Relaxed surfaces of LuSeCdAs (P63mc)

Miller indices refer to the conventional cell with roughly a = 4.1 Å, c = 13.7 Å. A slab's termination, or an adsorbate's site, needn't be the most stable one. Unless it was free, the lattice is the bulk crystal's, which may come from another functional.

A (10-10) slab (6 As, 6 Cd, 6 Lu and 6 Se atoms), relaxed in r2SCAN+rVV10:
24
Lattice="4.1323 0 0 0 13.7474 0 0 0 25.9759" pbc="T T F"
Se 0 1.374 7.549
Cd 0 3.814 8.237
As 2.066 5.397 8.712
Lu 2.066 0.23 9.011
As 0 12.254 9.895
Lu 0 6.689 10.215
Cd 2.066 10.982 10.958
Cd 2.066 4.182 11.128
Se 2.066 8.331 11.131
Se 2.066 1.582 11.362
Lu 0 13.71 12.363
As 0 5.206 12.503
As 2.066 12.079 13.473
Lu 2.066 6.837 13.613
Se 0 8.456 14.614
Se 0 1.458 14.845
Cd 0 11.056 14.848
Cd 0 4.108 15.018
Lu 2.066 13.562 15.761
As 2.066 5.38 16.081
Lu 0 7.104 16.965
As 0 12.271 17.264
Cd 2.066 10.687 17.739
Se 2.066 8.248 18.427

A (10-10) slab (6 As, 6 Cd, 6 Lu and 6 Se atoms), relaxed in r2SCAN+rVV10 with the first 8 atoms held:
24
Lattice="4.1323 0 0 0 13.7474 0 0 0 24.7831" pbc="T T F"
Se 2.066 1.474 11.199
Cd 2.066 4.084 11.199
Se 2.066 8.348 11.199
Cd 2.066 10.957 11.199
As 0 5.278 12.392
Lu 0 13.745 12.392
Lu 2.066 6.872 13.584
As 2.066 12.151 13.584
Se 0 1.263 7.345
Se 0 8.005 7.42
Cd 0 3.672 8.244
Cd 0 10.1 8.573
Lu 2.066 0.258 8.818
As 2.066 5.143 8.763
Lu 0 6.824 9.794
As 0 12.241 9.85
Se 0 8.501 14.62
Se 0 1.512 14.789
Cd 0 4.089 14.755
Cd 0 11.174 15.12
Lu 2.066 13.577 15.987
As 2.066 5.383 16.197
Lu 0 6.965 16.715
As 0 12.36 17.391

A (21-30) slab (16 As, 16 Cd, 16 Lu and 16 Se atoms), relaxed in r2SCAN+rVV10:
64
Lattice="10.933 0 0 0 13.7474 0 0 0 26.0608" pbc="T T F"
Se 0.111 1.402 7.478
As 2.473 5.543 7.941
Cd 0.462 3.876 8.119
As 4.533 12.305 8.32
Lu 2.247 0.018 8.47
Se 7.057 1.422 8.796
Se 6.959 8.238 8.809
Lu 4.59 6.924 8.979
Cd 6.31 10.688 9.218
As 9.486 5.334 9.277
Lu 9.474 0.302 9.493
Cd 7.443 3.781 9.615
As 0.636 12.182 9.847
Lu 0.918 6.666 10.036
Cd 3.174 4.17 10.111
Cd 3.079 11.104 10.197
Se 3.108 1.576 10.482
Lu 5.468 0.031 10.598
Se 3.072 8.432 10.562
As 5.543 5.208 10.864
As 7.793 12.14 10.997
Lu 7.881 6.923 11.143
Cd 10.16 4.211 11.643
Se 10.232 8.32 11.606
Cd 10.076 10.908 11.592
Se 10.158 1.563 11.761
As 1.682 5.197 12.194
Lu 1.529 13.681 12.171
As 3.897 12.194 12.57
Lu 4.005 6.835 12.735
Cd 6.225 10.953 12.845
Se 6.17 1.469 13.01
Se 6.325 8.343 13.051
Cd 6.27 4.08 13.216
Lu 8.49 13.708 13.326
As 8.598 5.32 13.491
Lu 0.033 6.807 13.89
As 10.812 12.07 13.866
Se 2.337 8.437 14.3
Cd 2.335 11.085 14.418
Se 2.262 1.447 14.455
Cd 2.419 4.035 14.469
Lu 4.614 0.05 14.918
As 4.702 5.266 15.064
As 6.952 12.082 15.197
Se 9.423 1.558 15.499
Lu 7.027 6.905 15.463
Se 9.386 8.45 15.579
Cd 9.416 4.231 15.864
Cd 9.321 11.044 15.95
Lu 0.644 13.54 16.025
As 0.926 5.309 16.214
Cd 5.051 10.655 16.446
Lu 3.021 7.176 16.568
Cd 6.184 3.814 16.843
As 3.009 12.208 16.784
Lu 7.905 0.05 17.082
Se 5.536 1.365 17.252
Se 5.438 8.296 17.265
Lu 10.248 6.891 17.591
As 7.962 5.431 17.741
Cd 1.1 10.749 17.942
As 10.022 12.417 18.12
Se 1.451 8.276 18.582
